Relaxed crystal structures

SrSnO3 (Pnma), relaxed in r2SCANh:
{"group": "Pbnm", "cell": {"a": 5.704, "b": 5.711, "c": 8.062}, "sites": [["Sr", "4c", 0.9947, 0.0255, 0.25], ["Sn", "4b", 0.5, 0, 0], ["O", "4c", 0.0656, 0.4873, 0.25], ["O", "8d", 0.7184, 0.2813, 0.0345]]}

RbTaO3 (Amm2), relaxed in r2SCANh:
{"group": "Amm2", "cell": {"a": 4.006, "b": 5.731, "c": 5.745}, "sites": [["Rb", "2a", 0, 0, 0.01], ["Ta", "2b", 0.5, 0, 0.4965], ["O", "2a", 0, 0, 0.5216], ["O", "4e", 0.5, 0.2461, 0.2733]]}

RbTaO3 (Amm2), relaxed in PBEsol:
{"group": "Amm2", "cell": {"a": 4.016, "b": 5.707, "c": 5.712}, "sites": [["Rb", "2a", 0, 0, 0.01], ["Ta", "2b", 0.5, 0, 0.501], ["O", "2a", 0, 0, 0.5179], ["O", "4e", 0.5, 0.2482, 0.2689]]}

BiScO3 (Pnma), relaxed in r2SCANh:
{"group": "Pbnm", "cell": {"a": 5.531, "b": 5.86, "c": 8.016}, "sites": [["Bi", "4c", 0.9898, 0.0393, 0.25], ["Sc", "4b", 0.5, 0, 0], ["O", "4c", 0.1175, 0.4642, 0.25], ["O", "8d", 0.6813, 0.3098, 0.055]]}

CdSeO3 (Pnma), relaxed in r2SCANh:
{"group": "Pbnm", "cell": {"a": 5.294, "b": 6.306, "c": 8.097}, "sites": [["Se", "4c", 0.9832, 0.9709, 0.25], ["Cd", "4b", 0.5, 0, 0], ["O", "4c", 0.2036, 0.4119, 0.25], ["O", "8d", 0.6299, 0.3254, 0.0878]]}

RbTaO3 (R3m), relaxed in r2SCANh:
{"group": "R3m", "cell": {"a": 5.707, "c": 7.003}, "sites": [["Rb", "3a", 0, 0, 0.01], ["Ta", "3a", 0, 0, 0.4992], ["O", "9b", 0.165, 0.33, 0.3527]]}
